Relaxed surfaces of InTlO4H2 (Pm)

Miller indices refer to the conventional cell with roughly a = 5.4 Å, b = 3.4 Å, c = 4.6 Å, beta = 90.3°. A slab's termination, or an adsorbate's site, needn't be the most stable one. Unless it was free, the lattice is the bulk crystal's, which may come from another functional.

A (001) slab (6 H, 3 In, 12 O and 3 Tl atoms), relaxed in r2SCAN+rVV10 with the first 14 atoms held:
24
Lattice="3.3532 0 0 0 5.3984 0 0 0 30.1417" pbc="T T F"
In 0 0.004 11.494
H 0 2.841 11.849
O 0 3.496 12.635
O 1.677 0.711 12.8
H 1.677 0.138 13.644
Tl 1.677 2.727 14.045
O 1.677 4.738 14.99
O 0 1.951 15.245
In 0 0.017 16.143
H 0 2.853 16.498
O 0 3.509 17.284
O 1.677 0.723 17.449
H 1.677 0.151 18.293
Tl 1.677 2.739 18.694
H 0 2.107 7.391
O 0 2.903 7.937
Tl 1.677 2.782 9.469
O 1.677 4.755 10.338
O 0 1.949 10.632
O 1.677 4.763 19.639
O 0 2.069 19.941
In 0 0.133 20.697
O 1.677 0.265 22.103
H 1.677 1.004 22.719

A (100) slab (6 H, 3 In, 12 O and 3 Tl atoms), relaxed in r2SCAN+rVV10 with the first 8 atoms held:
24
Lattice="3.3532 0 0 0 4.649 0 0 0 29.361" pbc="T T F"
O 1.677 1.177 12.598
H 1.677 2.02 13.173
In 0 4.518 13.301
O 1.677 3.364 13.975
O 0 1.005 15.211
H 0 0.218 15.864
Tl 1.677 2.414 15.984
O 0 3.612 16.763
O 1.677 0.927 7.134
H 1.677 1.85 7.504
In 0 4.548 8.027
O 1.677 3.271 8.483
O 0 0.991 9.873
H 0 0.181 10.541
Tl 1.677 2.405 10.592
O 0 3.627 11.329
O 1.677 1.163 17.982
H 1.677 2.03 18.545
In 0 4.51 18.726
O 1.677 3.329 19.303
O 0 0.899 20.69
H 0 0.084 21.341
Tl 1.677 2.416 21.358
O 0 3.447 22.138

A (10-1) slab (6 H, 3 In, 12 O and 3 Tl atoms), relaxed in r2SCAN+rVV10 with the first 8 atoms held:
24
Lattice="3.3532 0 0 0 7.1149 0 0 0 24.5747" pbc="T T F"
H 0 1.975 10.727
O 1.677 4.387 10.817
O 0 1.958 11.75
In 0 4.147 12.132
Tl 1.677 0.454 12.315
O 0 6.198 12.717
O 1.677 3.828 13.583
H 1.677 2.844 13.847
H 0 4.972 7.078
O 1.677 0.304 7.326
O 0 4.865 8.042
In 0 0.145 8.441
Tl 1.677 3.468 8.821
O 0 2.186 9.196
O 1.677 6.937 10.094
H 1.677 5.962 10.313
H 0 6.106 14.228
O 1.677 1.401 14.375
O 0 6.081 15.276
In 0 1.209 15.711
Tl 1.677 4.571 15.727
O 0 3.339 16.344
O 1.677 0.792 17.055
H 1.677 1.367 17.827

A (011) slab (8 H, 4 In, 16 O and 4 Tl atoms), relaxed in r2SCAN+rVV10 with the first 16 atoms held:
32
Lattice="5.3984 0 0 0.0124 5.7321 0 0 0 23.8401" pbc="T T F"
O 4.7 1.966 9.92
O 3.472 4.733 9.99
H 5.272 1.281 10.413
In 0.008 4.006 10.515
Tl 2.684 0.956 10.648
H 2.57 3.717 10.723
O 0.673 0.189 11.201
O 1.915 3.08 11.183
O 4.7 3.927 12.639
O 3.459 0.963 12.71
H 5.272 3.243 13.133
In 5.394 0.235 13.235
Tl 2.684 2.917 13.368
H 2.57 5.679 13.443
O 0.673 2.151 13.921
O 1.915 5.042 13.902
O 4.653 0.136 7.233
O 3.473 2.796 7.192
H 5.295 5.193 7.589
H 2.548 1.73 7.839
In 5.3 2.038 7.856
Tl 2.793 4.666 7.87
O 1.898 1.057 8.287
O 0.733 3.906 8.452
O 4.629 0.206 15.473
O 3.471 3.003 15.516
In 0.051 2.254 15.914
H 5.217 5.214 15.947
Tl 2.554 4.931 16.109
H 2.502 1.834 16.357
O 0.645 4.096 16.612
O 1.812 1.202 16.687

A (100) slab (24 H, 12 In, 48 O and 12 Tl atoms), relaxed in r2SCAN+rVV10 with the first 32 atoms held:
96
Lattice="8.1602 0 0 -2.8628 7.6415 0 0 0 29.3595" pbc="T T F"
O 0.581 0.838 12.598
O 5.985 2.749 12.598
O 3.23 4.659 12.598
O 0.474 6.569 12.598
H 0.132 0.191 13.251
H 5.537 2.101 13.251
H 2.781 4.012 13.251
H 0.025 5.922 13.251
Tl 2.761 1.04 13.371
Tl 0.005 2.951 13.371
Tl 5.41 4.861 13.371
Tl 2.654 6.771 13.371
O 4.822 1.07 14.15
O 2.066 2.98 14.15
O -0.69 4.891 14.15
O 4.715 6.801 14.15
O 2.049 0.012 15.384
O -0.707 1.923 15.384
O 4.697 3.833 15.384
O 1.942 5.743 15.384
H 2.529 0.705 15.959
H -0.227 2.615 15.959
H 5.177 4.525 15.959
H 2.421 6.436 15.959
In 5.33 1.803 16.087
In 2.574 3.713 16.087
In -0.182 5.624 16.087
In 5.223 7.534 16.087
O 3.294 1.81 16.761
O 0.539 3.72 16.761
O 5.943 5.63 16.761
O 3.187 7.541 16.761
O 0.774 1.116 7.139
O 6.178 3.026 7.139
O 3.422 4.937 7.139
O 0.667 6.847 7.139
H 0.275 0.397 7.618
H 5.679 2.307 7.618
H 2.924 4.217 7.618
H 0.168 6.128 7.618
Tl 2.776 1.061 8.112
Tl 0.02 2.972 8.112
Tl 5.424 4.882 8.112
Tl 2.669 6.792 8.112
O 4.911 1.199 8.648
O 2.156 3.109 8.648
O -0.6 5.02 8.648
O 4.804 6.93 8.648
O 2.076 0.051 10.038
O -0.68 1.962 10.038
O 4.724 3.872 10.038
O 1.969 5.783 10.038
H 2.565 0.757 10.629
H -0.191 2.668 10.629
H 5.214 4.578 10.629
H 2.458 6.488 10.629
In 5.354 1.837 10.691
In 2.598 3.748 10.691
In -0.158 5.658 10.691
In 5.247 7.569 10.691
O 3.304 1.823 11.307
O 0.548 3.734 11.307
O 5.953 5.644 11.307
O 3.197 7.554 11.307
O 0.602 0.868 17.93
O 6.006 2.779 17.93
O 3.251 4.689 17.93
O 0.495 6.599 17.93
H 0.14 0.201 18.564
H 5.543 2.111 18.564
H 2.788 4.021 18.564
H 0.032 5.932 18.564
Tl 2.753 1.028 18.822
Tl -0.004 2.938 18.822
Tl 5.401 4.849 18.822
Tl 2.645 6.758 18.822
O 4.864 1.13 19.453
O 2.108 3.041 19.453
O -0.647 4.951 19.453
O 4.756 6.862 19.453
O 2.161 0.175 20.822
O -0.594 2.086 20.822
O 4.81 3.996 20.822
O 2.054 5.906 20.822
In 0.053 0.076 21.274
In 5.457 1.986 21.274
In 2.701 3.897 21.274
In -0.055 5.807 21.274
H 2.983 1.36 21.861
H 0.227 3.27 21.859
H 5.632 5.181 21.861
H 2.875 7.091 21.859
O 6.265 0.21 22.209
O 3.51 2.121 22.211
O 0.754 4.03 22.209
O -2.001 5.941 22.211

A (010) slab (16 H, 8 In, 32 O and 8 Tl atoms), relaxed in r2SCAN+rVV10:
64
Lattice="5.3984 0 0 0.0248 9.298 0 0 0 27.8127" pbc="T T F"
O 0.842 5.946 7.214
H 5.215 7.15 7.161
O 4.549 7.916 7.272
Tl 2.678 6.875 7.355
H 2.979 0.308 8.647
O 3.681 1.002 8.752
H 2.534 4.218 8.755
O 1.797 3.558 8.863
O 3.574 5.555 8.886
O 1.912 8.293 8.895
In 0.144 4.879 8.955
In 5.407 9.114 9.01
Tl 2.67 2.203 10.404
O 0.68 1.202 10.499
H 5.27 2.609 10.498
O 4.708 3.45 10.507
Tl 2.699 6.884 10.577
O 0.708 5.954 10.67
H 5.293 7.166 10.745
O 4.694 8.016 10.709
O 3.458 1.067 12.139
In 5.394 0.165 12.249
O 1.879 3.595 12.196
H 2.523 4.382 12.207
O 3.453 5.652 12.25
H 2.574 9.068 12.232
In 5.371 4.708 12.256
O 1.92 8.294 12.276
O 0.649 1.283 13.923
Tl 2.671 2.205 13.864
H 5.255 2.616 13.948
O 4.678 3.46 13.927
O 0.662 5.932 13.89
Tl 2.684 6.854 13.949
H 5.268 7.265 13.865
O 4.69 8.109 13.885
O 1.907 3.645 15.537
In 5.359 0.059 15.557
O 3.441 1.003 15.563
H 2.562 4.419 15.581
In 5.406 4.814 15.564
O 1.891 8.244 15.616
H 2.536 9.031 15.606
O 3.47 5.716 15.673
O 0.696 1.305 17.143
H 5.28 2.517 17.068
O 4.681 3.367 17.104
Tl 2.687 2.235 17.236
O 0.692 5.851 17.314
H 5.283 7.258 17.315
O 4.721 8.099 17.306
Tl 2.683 6.852 17.409
In 5.395 4.465 18.803
In 0.132 0.23 18.857
O 3.561 0.906 18.927
O 1.9 3.644 18.918
O 1.809 8.207 18.949
O 3.693 5.651 19.061
H 2.546 8.867 19.058
H 2.992 4.957 19.165
Tl 2.665 2.226 20.458
O 4.537 3.266 20.541
O 0.83 1.297 20.598
H 5.202 2.501 20.652
